Relaxed structures from a DFT study of the gas-phase abstraction Ta(CH3)3Cl2 + SiH3 → Ta(CH3)3Cl + SiH3Cl

They can include metastable forms and fragments. Learned potentials proposed many of the starting structures.

An intermediate (3 C, 2 Cl, 12 H, 1 Si and 1 Ta atoms, doublet), relaxed in ωB97X-D3(BJ):
19
pbc="F F F"
Ta 0.307 -0.175 0.481
C 2.326 0.529 0.652
H 2.357 1.632 0.674
H 2.931 0.204 -0.211
H 2.785 0.141 1.577
C -1.04 1.361 1.221
H -0.4 1.747 2.043
H -1.297 2.217 0.581
H -1.959 0.971 1.685
C 0.275 -1.925 -0.807
H -0.503 -2.66 -0.549
H 0.305 -1.802 -1.898
H 1.249 -2.362 -0.499
Cl 0.456 1.201 -1.654
Cl 0.125 -1.435 2.404
Si -1.61 0.181 -1.337
H -2.282 -0.715 -0.32
H -1.621 -0.537 -2.627
H -2.403 1.424 -1.417
